Relaxed structures: Cr2S2ClI

In Cr2S2ClI, every Cr atom was replaced by Fe, Ni or Ga. Each began in the structure of Cr2S2ClI, and the atoms and the lattice relaxed within its symmetry.

Cr2S2ClI (Pmm2), spin-polarized, relaxed in vdW-DF-C09 (SIESTA):
{"group": "Pmm2", "cell": {"a": 3.536, "b": 4.677, "c": 7.982}, "sites": [["Cl", "1c", 0.5, 0, 0.7981], ["Cr", "1a", 0, 0, 0.9981], ["Cr", "1d", 0.5, 0.5, 0.2505], ["I", "1b", 0, 0.5, 0.5038], ["S", "1b", 0, 0.5, 0.0521], ["S", "1c", 0.5, 0, 0.1988]]}

Fe2S2ClI (Pmm2), spin-polarized, relaxed in vdW-DF-C09 (SIESTA):
{"group": "Pmm2", "cell": {"a": 3.404, "b": 4.369, "c": 7.955}, "sites": [["Cl", "1c", 0.5, 0, 0.8013], ["Fe", "1a", 0, 0, 0.9975], ["Fe", "1d", 0.5, 0.5, 0.2536], ["I", "1b", 0, 0.5, 0.4987], ["S", "1b", 0, 0.5, 0.0647], ["S", "1c", 0.5, 0, 0.1857]]}

Ni2S2ClI (Pmm2), relaxed in r2SCAN+rVV10 (VASP):
{"group": "Pmm2", "cell": {"a": 3.362, "b": 4.746, "c": 7.595}, "sites": [["Cl", "1c", 0.5, 0, 0.8064], ["I", "1b", 0, 0.5, 0.4928], ["Ni", "1a", 0, 0, 0.01], ["Ni", "1d", 0.5, 0.5, 0.2409], ["S", "1b", 0, 0.5, 0.048], ["S", "1c", 0.5, 0, 0.2034]]}

Ni2S2ClI (Pmm2), relaxed in vdW-DF-C09 (SIESTA):
{"group": "Pmm2", "cell": {"a": 3.4, "b": 4.636, "c": 7.598}, "sites": [["Cl", "1c", 0.5, 0, 0.7985], ["I", "1b", 0, 0.5, 0.5034], ["Ni", "1a", 0, 0, 0.0034], ["Ni", "1d", 0.5, 0.5, 0.2457], ["S", "1b", 0, 0.5, 0.0515], ["S", "1c", 0.5, 0, 0.199]]}

Ga2S2ClI (Pmm2), unstable to distortion according to a learned potential, relaxed in r2SCAN+rVV10 (VASP):
{"group": "Pmm2", "cell": {"a": 3.58, "b": 4.993, "c": 7.893}, "sites": [["Cl", "1c", 0.5, 0, 0.7968], ["Ga", "1a", 0, 0, 0.0076], ["Ga", "1d", 0.5, 0.5, 0.2449], ["I", "1b", 0, 0.5, 0.503], ["S", "1b", 0, 0.5, 0.038], ["S", "1c", 0.5, 0, 0.2112]]}

Ga2S2ClI (Pmm2), unstable to distortion according to a learned potential, relaxed in vdW-DF-C09 (SIESTA):
{"group": "Pmm2", "cell": {"a": 3.606, "b": 5.079, "c": 7.7}, "sites": [["Cl", "1c", 0.5, 0, 0.7861], ["Ga", "1a", 0, 0, 0.0072], ["Ga", "1d", 0.5, 0.5, 0.2454], ["I", "1b", 0, 0.5, 0.5135], ["S", "1b", 0, 0.5, 0.0312], ["S", "1c", 0.5, 0, 0.2181]]}

Ga2S2ClI (Pmm2), held on the lattice of Cr2S2ClI, relaxed in rev-vdW-DF2 (VASP):
{"group": "Pmm2", "cell": {"a": 3.555, "b": 4.701, "c": 8.082}, "sites": [["Cl", "1c", 0.5, 0, 0.7893], ["Ga", "1a", 0, 0, 0.9947], ["Ga", "1d", 0.5, 0.5, 0.2587], ["I", "1b", 0, 0.5, 0.5103], ["S", "1b", 0, 0.5, 0.0432], ["S", "1c", 0.5, 0, 0.2054]]}

Ga2S2ClI (Pmm2), held on the lattice of Cr2S2ClI, relaxed in r2SCAN+rVV10 (VASP):
{"group": "Pmm2", "cell": {"a": 3.564, "b": 4.737, "c": 8.078}, "sites": [["Cl", "1c", 0.5, 0, 0.7954], ["Ga", "1a", 0, 0, 0.999], ["Ga", "1d", 0.5, 0.5, 0.2539], ["I", "1b", 0, 0.5, 0.5044], ["S", "1b", 0, 0.5, 0.0431], ["S", "1c", 0.5, 0, 0.2056]]}

Ga2S2ClI (Pmm2), held on the lattice of Cr2S2ClI, relaxed in vdW-DF-C09 (SIESTA):
{"group": "Pmm2", "cell": {"a": 3.538, "b": 4.677, "c": 7.978}, "sites": [["Cl", "1c", 0.5, 0, 0.7824], ["Ga", "1a", 0, 0, 0.9923], ["Ga", "1d", 0.5, 0.5, 0.2612], ["I", "1b", 0, 0.5, 0.5173], ["S", "1b", 0, 0.5, 0.0404], ["S", "1c", 0.5, 0, 0.2079]]}
